Relaxed structures from a DFT study of the ligand transfer F* + Hacac → acac* + HF, which hands acac to a top Al atom (originally bonded to 6 F) on α-AlF3(01-12) at its sixfold site

They can include metastable forms and reference structures, such as a clean host or a free molecule. Learned potentials proposed many of the starting structures, and made any amorphous part.

A slab (Al48C5F144H8O2), relaxed in r2SCAN+rVV10 with the first 56 atoms held:
207
Lattice="13.872 0 0 0.5614 13.8607 0 0 0 27.5" pbc="T T F"
F 6.68 0.451 6
F 13.616 0.451 6.001
F 3.353 3.916 6
F 10.285 3.914 6.001
F 6.958 7.379 6.001
F 13.898 7.383 6
F 3.633 10.847 6
F 10.57 10.849 6
F 1.965 0.369 7.363
F 8.901 0.369 7.363
F 3.991 1.794 7.396
F 10.927 1.794 7.397
F 5.574 3.834 7.363
F 12.509 3.834 7.362
F 0.663 5.26 7.395
F 7.6 5.259 7.396
F 2.246 7.3 7.363
F 9.181 7.299 7.362
F 4.272 8.725 7.396
F 11.207 8.725 7.395
F 5.854 10.765 7.363
F 12.791 10.765 7.363
F 0.944 12.19 7.396
F 7.88 12.19 7.396
Al 0.153 0.141 7.579
Al 7.089 0.141 7.579
Al 3.762 3.606 7.579
Al 10.697 3.606 7.58
Al 0.434 7.072 7.579
Al 7.37 7.071 7.579
Al 4.042 10.536 7.579
Al 10.978 10.537 7.579
Al 3.605 0.18 7.966
Al 10.541 0.18 7.967
Al 0.277 3.646 7.966
Al 7.214 3.645 7.967
Al 3.886 7.111 7.966
Al 10.822 7.111 7.965
Al 0.559 10.576 7.966
Al 7.494 10.576 7.966
F 6.93 1.913 8.076
F 13.866 1.913 8.076
F 2.002 3.298 8.083
F 8.938 3.297 8.086
F 3.603 5.378 8.076
F 10.539 5.378 8.075
F 5.611 6.763 8.085
F 12.546 6.763 8.082
F 7.211 8.843 8.075
F 14.147 8.843 8.077
F 2.283 10.227 8.084
F 9.219 10.228 8.083
F 3.883 12.308 8.076
F 10.819 12.308 8.077
F 5.891 13.693 8.084
F 12.827 13.693 8.084
F 4.143 3.338 9.418
F 0.815 6.804 9.42
F 7.747 6.807 9.423
F 4.421 10.27 9.424
F 11.356 10.263 9.417
F 1.098 13.728 9.419
F 8.027 13.734 9.423
F 11.052 3.362 9.468
F 3.296 0.605 9.616
F 10.223 0.602 9.612
F 6.923 4.073 9.619
F 13.846 4.07 9.614
F 3.57 7.539 9.614
F 10.505 7.519 9.616
F 7.178 11 9.615
F 14.116 11 9.615
F 5.46 0.6 10.885
F 12.396 0.584 10.874
F 0.687 2.009 10.871
F 7.606 2.016 10.885
F 2.138 4.068 10.867
F 4.276 5.486 10.877
F 11.21 5.475 10.945
F 5.734 7.535 10.873
F 12.672 7.526 10.865
F 0.946 8.945 10.881
F 7.879 8.95 10.882
F 2.41 10.993 10.876
F 9.342 10.994 10.876
F 4.56 12.413 10.882
F 11.491 12.402 10.86
F 9.073 4.065 10.964
Al 0.278 0.275 11.132
Al 7.212 0.278 11.138
Al 3.882 3.744 11.132
Al 0.549 7.203 11.135
Al 7.485 7.209 11.139
Al 4.161 10.674 11.138
Al 11.096 10.669 11.131
Al 10.829 3.732 11.242
Al 10.68 0.269 11.338
Al 0.426 3.74 11.349
Al 4.022 7.214 11.347
Al 10.957 7.207 11.349
Al 0.696 10.673 11.348
Al 7.63 10.677 11.349
Al 3.746 0.282 11.351
Al 7.353 3.749 11.357
F 3.494 2.045 11.615
F 10.432 2.013 11.629
F 5.594 3.421 11.595
F 12.565 3.391 11.611
F 7.09 5.516 11.615
F 14.044 5.506 11.613
F 2.269 6.89 11.611
F 9.199 6.898 11.618
F 3.773 8.977 11.616
F 10.706 8.976 11.599
F 5.876 10.354 11.615
F 12.814 10.351 11.611
F 7.379 12.44 11.615
F 14.324 12.436 11.614
F 2.557 13.81 11.612
F 9.485 13.803 11.607
F 6.916 0.74 12.881
F 13.846 0.739 12.866
F 3.592 4.212 12.873
F 7.165 7.68 12.876
F 14.109 7.673 12.871
F 3.852 11.144 12.877
F 10.787 11.134 12.869
F 10.598 4.126 12.99
F 4.139 0.007 13.071
F 0.862 3.475 13.056
F 7.67 3.474 13.079
F 4.416 6.944 13.067
F 11.361 6.989 13.062
F 1.09 10.4 13.068
F 8.015 10.401 13.072
F 11.613 13.794 13.051
F 11.213 2.061 14.325
F 2.131 0.637 14.417
F 4.278 2.144 14.41
F 12.726 4.121 14.365
F 0.965 5.621 14.433
F 7.853 5.623 14.441
F 2.396 7.59 14.393
F 9.319 7.602 14.414
F 4.546 9.082 14.412
F 11.491 9.083 14.426
F 6.004 11.036 14.434
F 12.947 11.039 14.406
F 1.246 12.536 14.404
F 8.15 12.536 14.401
Al 0.39 0.414 14.511
Al 7.304 0.412 14.53
F 9.053 0.616 14.5
Al 3.979 3.885 14.523
F 5.717 4.112 14.494
Al 0.654 7.351 14.516
Al 7.58 7.357 14.52
Al 4.26 10.818 14.523
Al 11.203 10.813 14.514
Al 10.99 3.812 14.771
Al 3.887 0.402 14.91
Al 10.841 0.383 14.858
Al 0.554 3.866 14.896
Al 7.497 3.855 14.912
Al 4.149 7.337 14.901
Al 11.092 7.326 14.881
Al 0.837 10.797 14.903
Al 7.772 10.795 14.909
F 9.239 3.514 15.02
F 5.679 0.074 15.104
F 12.639 0.054 15.066
F 7.151 2.048 15.143
F 0.255 2.059 15.1
F 2.365 3.545 15.097
F 3.835 5.539 15.119
F 10.758 5.577 15.058
F 5.949 7.039 15.107
F 12.904 7.027 15.1
F 0.527 8.998 15.13
F 7.45 9.001 15.141
F 2.637 10.489 15.104
F 9.573 10.489 15.09
F 4.132 12.462 15.136
F 11.076 12.45 15.138
F 3.597 0.823 16.497
F 10.663 0.765 16.497
O 11.399 3.42 16.495
F 7.267 4.249 16.523
F 0.346 4.255 16.509
F 10.818 7.745 16.481
F 3.838 7.752 16.484
F 0.541 11.218 16.487
F 7.504 11.224 16.496
H 12.104 1.458 17.137
H 9.338 4.702 17.513
O 12.958 1.427 17.63
H 10.643 5.886 17.587
C 11.274 3.854 17.69
C 10.294 4.931 17.991
C 13.006 2.328 18.578
C 12.096 3.357 18.715
H 1.194 2.257 18.941
H 10.147 5.041 19.063
C 0.268 2.129 19.51
H 12.105 3.904 19.646
H 0.269 1.109 19.896
H 0.252 2.846 20.325

A slab (Al48C5F144H8O2), relaxed in r2SCAN+rVV10 with the first 56 atoms held:
207
Lattice="13.872 0 0 0.5614 13.8607 0 0 0 27.5" pbc="T T F"
F 6.68 0.451 6
F 13.616 0.451 6.001
F 3.353 3.916 6
F 10.285 3.914 6.001
F 6.958 7.379 6.001
F 13.898 7.383 6
F 3.633 10.847 6
F 10.57 10.849 6
F 1.965 0.369 7.363
F 8.901 0.369 7.363
F 3.991 1.794 7.396
F 10.927 1.794 7.397
F 5.574 3.834 7.363
F 12.509 3.834 7.362
F 0.663 5.26 7.395
F 7.6 5.259 7.396
F 2.246 7.3 7.363
F 9.181 7.299 7.362
F 4.272 8.725 7.396
F 11.207 8.725 7.395
F 5.854 10.765 7.363
F 12.791 10.765 7.363
F 0.944 12.19 7.396
F 7.88 12.19 7.396
Al 0.153 0.141 7.579
Al 7.089 0.141 7.579
Al 3.762 3.606 7.579
Al 10.697 3.606 7.58
Al 0.434 7.072 7.579
Al 7.37 7.071 7.579
Al 4.042 10.536 7.579
Al 10.978 10.537 7.579
Al 3.605 0.18 7.966
Al 10.541 0.18 7.967
Al 0.277 3.646 7.966
Al 7.214 3.645 7.967
Al 3.886 7.111 7.966
Al 10.822 7.111 7.965
Al 0.559 10.576 7.966
Al 7.494 10.576 7.966
F 6.93 1.913 8.076
F 13.866 1.913 8.076
F 2.002 3.298 8.083
F 8.938 3.297 8.086
F 3.603 5.378 8.076
F 10.539 5.378 8.075
F 5.611 6.763 8.085
F 12.546 6.763 8.082
F 7.211 8.843 8.075
F 14.147 8.843 8.077
F 2.283 10.227 8.084
F 9.219 10.228 8.083
F 3.883 12.308 8.076
F 10.819 12.308 8.077
F 5.891 13.693 8.084
F 12.827 13.693 8.084
F 4.139 3.34 9.424
F 11.076 3.336 9.418
F 0.816 6.797 9.418
F 7.746 6.804 9.422
F 4.428 10.268 9.417
F 1.096 13.734 9.421
F 8.027 13.737 9.423
F 11.335 10.294 9.469
F 3.288 0.608 9.614
F 10.227 0.586 9.619
F 6.895 4.071 9.615
F 13.836 4.066 9.615
F 3.574 7.535 9.616
F 10.509 7.527 9.615
F 7.201 11.005 9.617
F 14.119 11.005 9.611
F 5.452 0.604 10.871
F 12.394 0.597 10.869
F 0.666 2.012 10.885
F 7.598 2.021 10.881
F 2.128 4.06 10.878
F 9.06 4.067 10.875
F 4.276 5.482 10.885
F 11.212 5.473 10.871
F 5.738 7.529 10.882
F 12.677 7.516 10.873
F 0.965 8.94 10.87
F 7.885 8.948 10.881
F 2.418 10.997 10.852
F 4.557 12.416 10.877
F 9.355 10.999 10.955
F 11.493 12.406 10.955
Al 0.269 0.272 11.136
Al 7.205 0.28 11.138
Al 3.879 3.743 11.139
Al 10.814 3.741 11.132
Al 0.555 7.204 11.13
Al 7.493 7.209 11.138
Al 4.164 10.674 11.13
Al 11.108 10.663 11.244
Al 3.741 0.283 11.347
Al 0.413 3.741 11.349
Al 7.348 3.748 11.349
Al 0.705 10.673 11.335
Al 10.677 0.279 11.354
Al 4.024 7.213 11.351
Al 10.962 7.201 11.352
Al 7.636 10.68 11.353
F 3.492 2.046 11.616
F 10.422 2.049 11.597
F 5.594 3.424 11.615
F 12.532 3.418 11.612
F 7.097 5.51 11.614
F 14.043 5.502 11.612
F 2.273 6.882 11.611
F 9.204 6.874 11.609
F 10.711 8.946 11.628
F 3.774 8.976 11.613
F 12.846 10.324 11.614
F 5.876 10.354 11.598
F 7.372 12.446 11.615
F 14.327 12.436 11.612
F 2.55 13.819 11.612
F 9.479 13.829 11.621
F 13.834 0.731 12.879
F 6.879 0.753 12.872
F 3.569 4.21 12.879
F 10.503 4.199 12.87
F 7.186 7.672 12.875
F 14.121 7.661 12.863
F 3.856 11.142 12.866
F 1.155 10.423 13.042
F 10.868 11.048 12.994
F 4.13 0.014 13.069
F 11.087 0.078 13.064
F 0.806 3.461 13.069
F 7.732 3.473 13.071
F 4.408 6.941 13.074
F 11.345 6.886 13.066
F 7.979 10.403 13.072
F 13.009 11.072 14.34
F 2.112 0.654 14.409
F 9.036 0.691 14.401
F 4.259 2.149 14.421
F 5.72 4.104 14.43
F 12.664 4.107 14.405
F 0.951 5.597 14.389
F 7.868 5.607 14.407
F 2.399 7.555 14.442
F 11.496 9.009 14.371
F 4.544 9.075 14.414
F 5.997 11.04 14.424
F 8.142 12.559 14.434
Al 0.367 0.43 14.529
Al 7.301 0.432 14.515
F 11.208 2.16 14.452
Al 3.977 3.886 14.525
Al 10.916 3.89 14.517
Al 0.654 7.331 14.509
Al 7.59 7.347 14.523
F 9.331 7.556 14.452
Al 4.261 10.814 14.513
F 1.239 12.555 14.495
Al 11.275 10.765 14.778
Al 3.873 0.401 14.906
Al 10.802 0.407 14.89
Al 0.55 3.869 14.903
Al 7.488 3.868 14.911
Al 4.166 7.329 14.916
Al 11.113 7.331 14.905
Al 0.836 10.793 14.855
Al 7.771 10.79 14.891
F 11.02 12.526 15.029
F 5.672 0.105 15.101
F 12.617 0.107 15.113
F 0.245 2.073 15.142
F 7.163 2.073 15.14
F 2.351 3.56 15.105
F 9.286 3.56 15.091
F 3.852 5.528 15.14
F 10.794 5.52 15.137
F 5.961 7.011 15.095
F 12.916 6.991 15.103
F 0.523 8.994 15.05
F 7.436 8.986 15.131
F 2.638 10.487 15.09
F 9.52 10.467 15.065
F 4.125 12.462 15.121
F 3.574 0.805 16.494
F 10.509 0.788 16.495
F 0.257 4.302 16.486
F 7.212 4.289 16.498
F 3.892 7.748 16.504
F 10.833 7.665 16.52
O 11.748 10.468 16.509
F 0.57 11.057 16.501
F 7.456 11.192 16.488
H 13.584 9.609 17.141
H 9.334 11.419 17.441
O 13.582 8.767 17.649
H 10.617 12.616 17.603
C 11.29 10.612 17.696
C 10.263 11.649 17.971
C 12.686 8.788 18.603
C 11.722 9.769 18.731
H 12.572 6.736 18.984
H 10.046 11.723 19.033
C 12.806 7.649 19.54
H 11.17 9.803 19.659
H 13.833 7.553 19.895
H 12.119 7.739 20.376

A slab (Al48C5F144H8O2), relaxed in r2SCAN+rVV10 with the first 56 atoms held:
207
Lattice="13.872 0 0 0.5614 13.8607 0 0 0 27.5" pbc="T T F"
F 6.68 0.451 6
F 13.616 0.451 6.001
F 3.353 3.916 6
F 10.285 3.914 6.001
F 6.958 7.379 6.001
F 13.898 7.383 6
F 3.633 10.847 6
F 10.57 10.849 6
F 1.965 0.369 7.363
F 8.901 0.369 7.363
F 3.991 1.794 7.396
F 10.927 1.794 7.397
F 5.574 3.834 7.363
F 12.509 3.834 7.362
F 0.663 5.26 7.395
F 7.6 5.259 7.396
F 2.246 7.3 7.363
F 9.181 7.299 7.362
F 4.272 8.725 7.396
F 11.207 8.725 7.395
F 5.854 10.765 7.363
F 12.791 10.765 7.363
F 0.944 12.19 7.396
F 7.88 12.19 7.396
Al 0.153 0.141 7.579
Al 7.089 0.141 7.579
Al 3.762 3.606 7.579
Al 10.697 3.606 7.58
Al 0.434 7.072 7.579
Al 7.37 7.071 7.579
Al 4.042 10.536 7.579
Al 10.978 10.537 7.579
Al 3.605 0.18 7.966
Al 10.541 0.18 7.967
Al 0.277 3.646 7.966
Al 7.214 3.645 7.967
Al 3.886 7.111 7.966
Al 10.822 7.111 7.965
Al 0.559 10.576 7.966
Al 7.494 10.576 7.966
F 6.93 1.913 8.076
F 13.866 1.913 8.076
F 2.002 3.298 8.083
F 8.938 3.297 8.086
F 3.603 5.378 8.076
F 10.539 5.378 8.075
F 5.611 6.763 8.085
F 12.546 6.763 8.082
F 7.211 8.843 8.075
F 14.147 8.843 8.077
F 2.283 10.227 8.084
F 9.219 10.228 8.083
F 3.883 12.308 8.076
F 10.819 12.308 8.077
F 5.891 13.693 8.084
F 12.827 13.693 8.084
F 4.141 3.337 9.421
F 11.075 3.343 9.422
F 0.813 6.8 9.417
F 7.75 6.804 9.423
F 4.424 10.263 9.421
F 11.356 10.268 9.422
F 8.029 13.732 9.415
F 1.066 13.759 9.474
F 3.3 0.602 9.615
F 10.251 0.614 9.615
F 6.893 4.075 9.613
F 13.834 4.052 9.618
F 3.573 7.534 9.615
F 10.505 7.538 9.613
F 7.186 10.999 9.616
F 14.119 10.997 9.615
F 5.46 0.598 10.868
F 7.599 2.02 10.872
F 2.127 4.058 10.868
F 9.058 4.07 10.866
F 4.273 5.477 10.88
F 11.207 5.487 10.875
F 5.739 7.526 10.876
F 12.672 7.531 10.872
F 0.952 8.939 10.868
F 7.889 8.946 10.881
F 2.416 10.981 10.883
F 9.352 10.996 10.887
F 4.578 12.402 10.875
F 11.495 12.413 10.876
F 12.403 0.604 10.975
F 0.664 2.009 10.953
Al 7.206 0.277 11.128
Al 3.875 3.735 11.136
Al 10.81 3.747 11.136
Al 0.553 7.205 11.131
Al 7.49 7.208 11.138
Al 4.17 10.669 11.135
Al 11.105 10.675 11.139
Al 0.285 0.268 11.254
Al 10.677 0.286 11.348
Al 7.348 3.747 11.345
Al 4.025 7.206 11.348
Al 10.959 7.214 11.346
Al 0.7 10.667 11.345
Al 3.75 0.272 11.351
Al 0.411 3.741 11.353
Al 7.638 10.676 11.351
F 3.5 2.038 11.616
F 10.413 2.054 11.609
F 5.596 3.424 11.612
F 12.523 3.435 11.618
F 7.101 5.511 11.616
F 14.034 5.511 11.599
F 2.271 6.885 11.61
F 9.206 6.888 11.614
F 3.782 8.969 11.617
F 10.709 8.975 11.614
F 5.887 10.342 11.613
F 12.818 10.338 11.608
F 7.382 12.438 11.614
F 14.32 12.409 11.638
F 2.582 13.781 11.612
F 9.479 13.817 11.584
F 6.907 0.747 12.862
F 3.565 4.202 12.873
F 10.482 4.226 12.867
F 7.182 7.675 12.877
F 14.116 7.671 12.867
F 3.87 11.134 12.872
F 10.821 11.135 12.882
F 0.085 0.65 13.01
F 4.16 0.003 13.068
F 10.988 0.005 13.06
F 0.815 3.519 13.065
F 7.74 3.476 13.066
F 4.423 6.926 13.066
F 11.347 6.937 13.067
F 1.071 10.352 13.067
F 8.034 10.398 13.07
F 9.037 0.664 14.437
F 4.279 2.146 14.44
F 11.177 2.167 14.411
F 5.722 4.112 14.404
F 12.641 4.146 14.391
F 0.954 5.615 14.41
F 7.874 5.612 14.419
F 2.41 7.569 14.399
F 9.336 7.57 14.427
F 4.589 9.062 14.396
F 11.493 9.074 14.394
F 6.03 11.031 14.42
F 1.238 12.463 14.413
F 8.183 12.536 14.398
Al 7.308 0.414 14.507
F 2.173 0.64 14.462
Al 3.978 3.879 14.518
Al 10.904 3.899 14.509
Al 0.664 7.341 14.509
Al 7.593 7.349 14.524
Al 4.29 10.798 14.512
Al 11.205 10.813 14.536
F 12.952 11.023 14.539
Al 0.428 0.353 14.815
Al 3.895 0.379 14.912
Al 10.801 0.404 14.883
Al 0.534 3.869 14.882
Al 7.478 3.862 14.904
Al 4.17 7.326 14.9
Al 11.107 7.335 14.903
Al 0.883 10.765 14.888
Al 7.79 10.795 14.907
F 12.533 0.062 14.976
F 5.699 0.056 15.072
F 0.195 2.124 15.071
F 7.159 2.062 15.118
F 2.352 3.564 15.107
F 9.279 3.571 15.101
F 3.857 5.527 15.13
F 10.776 5.54 15.138
F 5.969 7.017 15.104
F 12.905 7.016 15.084
F 0.539 8.974 15.134
F 7.465 8.993 15.137
F 2.672 10.429 15.074
F 9.58 10.46 15.099
F 4.148 12.432 15.137
F 11.018 12.459 15.12
F 3.746 0.769 16.528
F 10.528 0.82 16.485
F 0.242 4.313 16.47
F 7.181 4.266 16.492
F 3.873 7.751 16.481
F 10.838 7.766 16.489
F 0.686 11.089 16.532
F 7.516 11.223 16.493
O 0.563 0.03 16.608
H 2.049 2.006 17.147
H 13.609 12.244 17.192
C 0.425 0.724 17.678
O 12.756 12.428 17.658
C 1.369 1.837 17.973
H 0.823 2.748 18.216
C 12.797 13.427 18.495
C 13.265 0.486 18.599
H 10.766 13.854 18.713
H 1.968 1.56 18.846
C 11.589 13.515 19.349
H 13.198 1.181 19.424
H 11.325 12.53 19.735
H 11.157 0.362 20.163

A slab (Al48C5F143H7O2), relaxed in r2SCAN+rVV10 with the first 56 atoms held:
205
Lattice="13.872 0 0 0.5614 13.8607 0 0 0 27.5" pbc="T T F"
F 6.68 0.451 6
F 13.616 0.451 6.001
F 3.353 3.916 6
F 10.285 3.914 6.001
F 6.958 7.379 6.001
F 13.898 7.383 6
F 3.633 10.847 6
F 10.57 10.849 6
F 1.965 0.369 7.363
F 8.901 0.369 7.363
F 3.991 1.794 7.396
F 10.927 1.794 7.397
F 5.574 3.834 7.363
F 12.509 3.834 7.362
F 0.663 5.26 7.395
F 7.6 5.259 7.396
F 2.246 7.3 7.363
F 9.181 7.299 7.362
F 4.272 8.725 7.396
F 11.207 8.725 7.395
F 5.854 10.765 7.363
F 12.791 10.765 7.363
F 0.944 12.19 7.396
F 7.88 12.19 7.396
Al 0.153 0.141 7.579
Al 7.089 0.141 7.579
Al 3.762 3.606 7.579
Al 10.697 3.606 7.58
Al 0.434 7.072 7.579
Al 7.37 7.071 7.579
Al 4.042 10.536 7.579
Al 10.978 10.537 7.579
Al 3.605 0.18 7.966
Al 10.541 0.18 7.967
Al 0.277 3.646 7.966
Al 7.214 3.645 7.967
Al 3.886 7.111 7.966
Al 10.822 7.111 7.965
Al 0.559 10.576 7.966
Al 7.494 10.576 7.966
F 6.93 1.913 8.076
F 13.866 1.913 8.076
F 2.002 3.298 8.083
F 8.938 3.297 8.086
F 3.603 5.378 8.076
F 10.539 5.378 8.075
F 5.611 6.763 8.085
F 12.546 6.763 8.082
F 7.211 8.843 8.075
F 14.147 8.843 8.077
F 2.283 10.227 8.084
F 9.219 10.228 8.083
F 3.883 12.308 8.076
F 10.819 12.308 8.077
F 5.891 13.693 8.084
F 12.827 13.693 8.084
F 4.14 3.336 9.423
F 11.074 3.341 9.419
F 0.811 6.798 9.417
F 7.749 6.804 9.423
F 4.427 10.265 9.423
F 11.354 10.272 9.428
F 8.007 13.737 9.416
F 1.054 13.752 9.463
F 3.334 0.602 9.62
F 10.28 0.616 9.615
F 6.89 4.073 9.613
F 13.827 4.059 9.613
F 3.573 7.531 9.616
F 10.507 7.534 9.616
F 7.189 11.001 9.616
F 14.126 10.99 9.619
F 5.474 0.616 10.932
F 0.662 2.007 10.904
F 7.598 2.02 10.882
F 2.125 4.056 10.865
F 9.055 4.071 10.864
F 4.271 5.474 10.887
F 11.203 5.481 10.886
F 5.737 7.524 10.877
F 12.669 7.525 10.879
F 0.951 8.93 10.872
F 7.891 8.945 10.876
F 2.424 10.979 10.881
F 9.354 10.995 10.893
F 4.604 12.399 10.887
F 11.508 12.412 10.902
Al 7.21 0.273 11.138
F 12.397 0.589 11.054
Al 3.87 3.731 11.14
Al 10.807 3.741 11.13
Al 0.552 7.198 11.134
Al 7.488 7.21 11.137
Al 4.173 10.667 11.142
Al 11.109 10.672 11.148
Al 0.304 0.26 11.23
Al 0.409 3.733 11.345
Al 7.342 3.75 11.342
Al 7.637 10.675 11.349
Al 3.761 0.267 11.367
Al 10.661 0.281 11.355
Al 4.023 7.203 11.351
Al 10.958 7.21 11.352
Al 0.709 10.659 11.358
F 9.472 13.782 11.513
F 3.491 2.033 11.622
F 10.4 2.05 11.604
F 5.591 3.422 11.614
F 12.519 3.422 11.611
F 7.097 5.513 11.614
F 14.031 5.503 11.595
F 2.27 6.878 11.611
F 9.203 6.888 11.615
F 3.783 8.966 11.62
F 10.71 8.972 11.623
F 5.89 10.333 11.615
F 12.82 10.334 11.612
F 7.372 12.436 11.622
F 14.331 12.406 11.638
F 2.601 13.754 11.571
F 7.05 0.737 12.911
F 3.557 4.192 12.879
F 10.475 4.195 12.87
F 14.111 7.644 12.874
F 7.181 7.68 12.877
F 3.87 11.133 12.882
F 10.81 11.135 12.894
F 0.2 0.69 12.953
F 4.164 0.006 13.09
F 10.749 0.034 13.108
F 0.811 3.519 13.056
F 7.732 3.491 13.064
F 4.42 6.922 13.069
F 11.337 6.925 13.075
F 1.101 10.326 13.064
F 8.033 10.386 13.067
F 5.705 4.123 14.409
F 12.622 4.115 14.376
F 7.862 5.618 14.419
F 2.402 7.544 14.399
F 9.33 7.564 14.431
F 4.574 9.059 14.401
F 11.49 9.053 14.422
F 6.027 11.022 14.423
F 12.961 10.998 14.425
F 1.308 12.436 14.368
F 8.206 12.533 14.357
F 2.185 0.642 14.492
F 4.288 2.143 14.459
F 11.137 2.134 14.507
Al 3.958 3.87 14.528
Al 10.891 3.885 14.512
F 0.931 5.593 14.457
Al 0.654 7.327 14.52
Al 7.586 7.358 14.525
Al 4.278 10.798 14.528
Al 11.226 10.791 14.537
Al 7.34 0.399 14.582
F 13.13 13.794 14.634
Al 0.432 0.32 14.746
Al 10.892 0.333 14.937
Al 3.899 0.383 14.943
F 9.066 0.598 14.942
Al 0.518 3.83 14.887
Al 7.455 3.878 14.895
Al 4.159 7.32 14.902
Al 11.097 7.318 14.915
Al 0.871 10.77 14.91
Al 7.795 10.797 14.892
F 0.152 2.088 15.011
F 5.717 0.053 15.107
F 7.149 2.078 15.097
F 2.333 3.541 15.112
F 9.258 3.569 15.095
F 3.841 5.518 15.136
F 10.768 5.52 15.146
F 5.963 7.023 15.103
F 12.892 7.003 15.097
F 0.54 8.958 15.132
F 7.469 9 15.147
F 2.673 10.429 15.121
F 9.587 10.464 15.089
F 4.165 12.434 15.162
F 11.085 12.415 15.215
O 0.48 0.037 16.515
F 0.188 4.217 16.482
F 7.189 4.263 16.496
F 3.869 7.737 16.488
F 10.809 7.723 16.505
F 0.551 11.101 16.51
F 7.534 11.266 16.47
O 11.228 0.665 16.637
F 3.734 0.793 16.556
C 11.778 1.495 17.46
H 9.917 2.58 17.533
H 11.399 3.592 17.522
C 0.274 0.553 17.658
C 10.941 2.665 17.893
C 13.039 1.354 18.016
H 2.303 0.617 18.261
C 1.34 0.3 18.667
H 1.965 13.077 18.803
H 13.219 1.983 18.879
H 10.929 2.769 18.978
H 1.14 0.774 19.624
